Relaxed structures: F-43m BeS(110) on P63/mmc WSe2(0001)

6 cells of BeS(110) on 10 of WSe2(0001), with [1-1-2] along [1-100]; the film is strained by −2.1% and −4.1% in the plane and +1.9% along its normal. The learned potential PET-MAD placed the film on the substrate, for up to three pairs of terminations. DFT then relaxed up to 6 Å on each side of the interface, with the rest of the substrate held and the rest of the film rigid, and the same atoms of each slab alone.

The interface (66 Be, 66 S, 80 Se and 40 W atoms), relaxed in r2SCAN+rVV10:
252
Lattice="0 5.7146 0 -16.4966 0 0 0 0 57.6" pbc="T T F"
Se -14.841 0.946 6.714
Se -11.541 0.946 6.714
Se -8.242 0.946 6.714
Se -4.942 0.946 6.714
Se -1.643 0.946 6.714
Se -16.49 3.803 6.714
Se -13.191 3.803 6.714
Se -9.892 3.803 6.714
Se -6.592 3.803 6.714
Se -3.293 3.803 6.714
W -16.493 1.898 8.378
W -13.194 1.898 8.378
W -9.894 1.898 8.378
W -6.595 1.898 8.378
W -3.296 1.898 8.378
W -14.843 4.755 8.378
W -11.544 4.755 8.378
W -8.245 4.755 8.378
W -4.945 4.755 8.378
W -1.646 4.755 8.378
Se -14.843 0.945 10.038
Se -11.544 0.945 10.038
Se -8.245 0.945 10.038
Se -4.945 0.945 10.038
Se -1.646 0.945 10.038
Se -16.493 3.803 10.038
Se -13.193 3.803 10.038
Se -9.894 3.803 10.038
Se -6.595 3.803 10.038
Se -3.296 3.803 10.038
Se -13.197 1.905 13.354
Se -9.898 1.905 13.354
Se -6.599 1.905 13.354
Se -3.299 1.905 13.354
Se 0 1.905 13.354
Se -14.847 4.762 13.354
Se -11.548 4.762 13.354
Se -8.248 4.762 13.354
Se -4.949 4.762 13.354
Se -1.65 4.762 13.354
W -14.847 0.952 15.02
W -11.548 0.952 15.02
W -8.248 0.952 15.02
W -4.949 0.952 15.02
W -1.65 0.952 15.02
W -13.197 3.81 15.02
W -9.898 3.81 15.02
W -6.599 3.81 15.02
W -3.299 3.81 15.02
W 0 3.81 15.02
Se -13.197 1.905 16.687
Se -9.898 1.905 16.687
Se -6.599 1.905 16.687
Se -3.299 1.905 16.687
Se 0 1.905 16.687
Se -14.847 4.762 16.687
Se -11.548 4.762 16.687
Se -8.248 4.762 16.687
Se -4.949 4.762 16.687
Se -1.65 4.762 16.687
Se -14.847 0.952 19.896
Se -11.548 0.952 19.896
Se -8.248 0.952 19.896
Se -4.949 0.952 19.896
Se -1.65 0.952 19.896
Se -13.197 3.81 19.896
Se -9.898 3.81 19.896
Se -6.599 3.81 19.896
Se -3.299 3.81 19.896
Se 0 3.81 19.896
W -13.197 1.905 21.562
W -9.898 1.905 21.562
W -6.599 1.905 21.562
W -3.299 1.905 21.562
W 0 1.905 21.562
W -14.847 4.762 21.562
W -11.548 4.762 21.562
W -8.248 4.762 21.562
W -4.949 4.762 21.562
W -1.65 4.762 21.562
Se -14.847 0.952 23.228
Se -11.548 0.952 23.228
Se -8.248 0.952 23.228
Se -4.949 0.952 23.228
Se -1.65 0.952 23.228
Se -13.197 3.81 23.228
Se -9.898 3.81 23.228
Se -6.599 3.81 23.228
Se -3.299 3.81 23.228
Se 0 3.81 23.228
Se -13.215 1.915 26.467
Se -9.891 1.912 26.473
Se -6.593 1.911 26.521
Se -3.312 1.922 26.544
Se -0.025 1.921 26.506
Se -14.87 4.779 26.483
Se -11.553 4.768 26.462
Se -8.239 4.767 26.498
Se -4.949 4.774 26.538
Se -1.674 4.78 26.53
W -11.553 0.964 28.122
W -13.208 3.823 28.131
W -9.909 3.815 28.14
W -14.855 0.967 28.152
W -8.264 0.957 28.164
W -4.958 0.961 28.206
W -1.655 0.971 28.197
W -6.608 3.817 28.187
W -3.309 3.824 28.214
W -0.003 3.828 28.169
Se -16.483 1.93 29.836
Se -13.188 1.917 29.79
Se -9.925 1.915 29.814
Se -6.634 1.907 29.843
Se -14.835 4.779 29.824
Se -11.563 4.78 29.782
Se -8.279 4.763 29.828
Se -3.303 1.913 29.88
Se -4.972 4.77 29.876
Se -1.635 4.777 29.852
S -8.393 0.544 33.172
S -0.148 0.525 33.174
S -13.902 2.447 33.185
S -5.641 2.447 33.181
S -11.138 4.341 33.195
S -2.899 4.344 33.175
Be -14.716 0.693 33.65
Be -6.463 0.699 33.648
Be -3.709 2.594 33.642
Be -11.969 2.597 33.658
Be -9.205 4.508 33.651
Be -0.97 4.496 33.651
Be -9.025 1.395 34.979
Be -0.779 1.383 34.98
Be -14.53 3.296 34.989
Be -6.272 3.297 34.985
Be -11.775 5.198 34.992
Be -3.53 5.197 34.98
S -11.099 1.423 35.061
S -2.85 1.421 35.056
S -8.345 3.333 35.06
S -0.105 3.324 35.06
S -13.85 5.235 35.059
S -5.601 5.238 35.058
Be -14.535 0.448 36.811
Be -6.285 0.45 36.81
S -8.356 0.483 36.781
S -0.108 0.479 36.782
S -13.856 2.386 36.785
Be -11.785 2.352 36.811
S -5.604 2.387 36.784
Be -3.535 2.352 36.809
S -11.104 4.289 36.787
Be -9.034 4.26 36.811
S -2.859 4.291 36.782
Be -0.789 4.256 36.81
S -11.1 1.425 38.541
Be -9.033 1.395 38.541
S -2.852 1.425 38.541
Be -0.785 1.395 38.541
Be -14.532 3.3 38.541
S -8.35 3.33 38.541
Be -6.284 3.3 38.541
S -0.102 3.33 38.541
S -13.849 5.235 38.541
Be -11.783 5.205 38.541
S -5.601 5.235 38.541
Be -3.534 5.205 38.541
Be -14.532 0.443 40.294
Be -6.284 0.443 40.294
S -8.35 0.473 40.294
S -0.102 0.473 40.294
Be -11.783 2.348 40.294
Be -3.534 2.348 40.294
S -13.849 2.377 40.294
S -5.601 2.377 40.294
S -11.1 4.282 40.294
Be -9.033 4.253 40.294
S -2.852 4.282 40.294
Be -0.785 4.253 40.294
S -11.1 1.425 42.047
Be -9.033 1.395 42.047
S -2.852 1.425 42.047
Be -0.785 1.395 42.047
Be -14.532 3.3 42.047
S -8.35 3.33 42.047
Be -6.284 3.3 42.047
S -0.102 3.33 42.047
S -13.849 5.235 42.047
Be -11.783 5.205 42.047
S -5.601 5.235 42.047
Be -3.534 5.205 42.047
Be -14.532 0.443 43.8
Be -6.284 0.443 43.8
S -8.35 0.473 43.8
S -0.102 0.473 43.8
Be -11.783 2.348 43.8
Be -3.534 2.348 43.8
S -13.849 2.377 43.8
S -5.601 2.377 43.8
S -11.1 4.282 43.8
Be -9.033 4.253 43.8
S -2.852 4.282 43.8
Be -0.785 4.253 43.8
S -11.1 1.425 45.553
Be -9.033 1.395 45.553
S -2.852 1.425 45.553
Be -0.785 1.395 45.553
Be -14.532 3.3 45.553
S -8.35 3.33 45.553
Be -6.284 3.3 45.553
S -0.102 3.33 45.553
S -13.849 5.235 45.553
Be -11.783 5.205 45.553
S -5.601 5.235 45.553
Be -3.534 5.205 45.553
Be -14.534 0.448 47.274
Be -6.286 0.448 47.274
S -8.355 0.48 47.314
S -0.107 0.48 47.314
S -13.854 2.385 47.314
Be -11.785 2.353 47.274
S -5.606 2.385 47.314
Be -3.537 2.353 47.274
S -11.105 4.29 47.314
Be -9.036 4.258 47.274
S -2.856 4.29 47.314
Be -0.787 4.258 47.274
S -11.1 1.426 49.025
S -2.851 1.426 49.025
S -8.35 3.33 49.025
S -0.102 3.33 49.025
S -13.849 5.235 49.025
S -5.601 5.235 49.025
Be -9.028 1.394 49.103
Be -0.78 1.394 49.103
Be -14.527 3.299 49.103
Be -6.279 3.299 49.103
Be -11.778 5.203 49.103
Be -3.53 5.203 49.103
Be -14.731 0.718 50.401
Be -6.483 0.718 50.401
Be -11.982 2.623 50.401
Be -3.734 2.623 50.401
Be -9.233 4.527 50.401
Be -0.984 4.527 50.401
S -8.399 0.54 50.913
S -0.151 0.54 50.913
S -13.898 2.445 50.913
S -5.65 2.445 50.913
S -11.149 4.349 50.913
S -2.901 4.349 50.913

The strained slab of F-43m BeS(110) alone (66 Be and 66 S atoms), relaxed in r2SCAN+rVV10:
132
Lattice="0 5.7146 0 -16.4966 0 0 0 0 32" pbc="T T F"
S -8.39 0.538 7.124
S -0.142 0.539 7.124
S -13.889 2.443 7.124
S -5.64 2.443 7.124
S -11.14 4.348 7.124
S -2.891 4.348 7.124
Be -14.714 0.704 7.616
Be -6.465 0.704 7.616
Be -11.964 2.608 7.615
Be -3.716 2.609 7.615
Be -9.215 4.514 7.616
Be -0.966 4.514 7.615
Be -9.023 1.393 8.931
Be -0.775 1.393 8.931
Be -14.522 3.297 8.931
Be -6.274 3.298 8.931
Be -11.773 5.202 8.931
Be -3.525 5.202 8.931
S -11.096 1.427 9.015
S -2.848 1.428 9.015
S -8.347 3.333 9.015
S -0.099 3.333 9.015
S -13.846 5.237 9.015
S -5.598 5.237 9.015
S -8.355 0.482 10.735
S -0.106 0.482 10.735
S -13.853 2.387 10.735
S -5.605 2.387 10.735
S -11.104 4.292 10.735
S -2.856 4.292 10.735
Be -14.533 0.449 10.766
Be -6.284 0.449 10.766
Be -11.783 2.354 10.766
Be -3.535 2.354 10.766
Be -9.034 4.259 10.766
Be -0.785 4.259 10.766
S -11.098 1.427 12.494
Be -9.031 1.397 12.494
S -2.849 1.427 12.494
Be -0.783 1.397 12.494
Be -14.53 3.302 12.494
S -8.348 3.331 12.494
Be -6.281 3.302 12.494
S -0.1 3.331 12.494
S -13.847 5.236 12.494
Be -11.78 5.207 12.494
S -5.599 5.236 12.494
Be -3.532 5.207 12.494
Be -14.53 0.444 14.247
Be -6.281 0.444 14.247
S -8.348 0.474 14.247
S -0.1 0.474 14.247
Be -11.78 2.349 14.247
Be -3.532 2.349 14.247
S -13.847 2.379 14.247
S -5.599 2.379 14.247
S -11.098 4.284 14.247
Be -9.031 4.254 14.247
S -2.849 4.284 14.247
Be -0.783 4.254 14.247
S -11.098 1.427 16
Be -9.031 1.397 16
S -2.849 1.427 16
Be -0.783 1.397 16
Be -14.53 3.302 16
S -8.348 3.331 16
Be -6.281 3.302 16
S -0.1 3.331 16
S -13.847 5.236 16
Be -11.78 5.207 16
S -5.599 5.236 16
Be -3.532 5.207 16
Be -14.53 0.444 17.753
Be -6.281 0.444 17.753
S -8.348 0.474 17.753
S -0.1 0.474 17.753
Be -11.78 2.349 17.753
Be -3.532 2.349 17.753
S -13.847 2.379 17.753
S -5.599 2.379 17.753
S -11.098 4.284 17.753
Be -9.031 4.254 17.753
S -2.849 4.284 17.753
Be -0.783 4.254 17.753
S -11.098 1.427 19.506
Be -9.031 1.397 19.506
S -2.849 1.427 19.506
Be -0.783 1.397 19.506
Be -14.53 3.302 19.506
S -8.348 3.331 19.506
Be -6.281 3.302 19.506
S -0.1 3.331 19.506
S -13.847 5.236 19.506
Be -11.78 5.207 19.506
S -5.599 5.236 19.506
Be -3.532 5.207 19.506
Be -14.532 0.45 21.227
Be -6.284 0.45 21.227
Be -11.783 2.355 21.227
Be -3.534 2.355 21.227
Be -9.033 4.26 21.227
Be -0.785 4.26 21.227
S -8.353 0.482 21.266
S -0.105 0.482 21.266
S -13.852 2.386 21.266
S -5.604 2.386 21.266
S -11.102 4.291 21.266
S -2.854 4.291 21.266
S -11.097 1.427 22.977
S -2.849 1.427 22.977
S -8.348 3.332 22.977
S -0.1 3.332 22.977
S -13.847 5.237 22.977
S -5.598 5.237 22.977
Be -9.026 1.395 23.056
Be -0.778 1.395 23.056
Be -14.525 3.3 23.056
Be -6.277 3.3 23.056
Be -11.775 5.205 23.056
Be -3.527 5.205 23.056
Be -14.729 0.719 24.353
Be -6.481 0.719 24.353
Be -11.98 2.624 24.353
Be -3.731 2.624 24.353
Be -9.23 4.529 24.353
Be -0.982 4.529 24.353
S -8.397 0.541 24.866
S -0.149 0.541 24.866
S -13.896 2.446 24.866
S -5.648 2.446 24.866
S -11.147 4.351 24.866
S -2.898 4.351 24.866
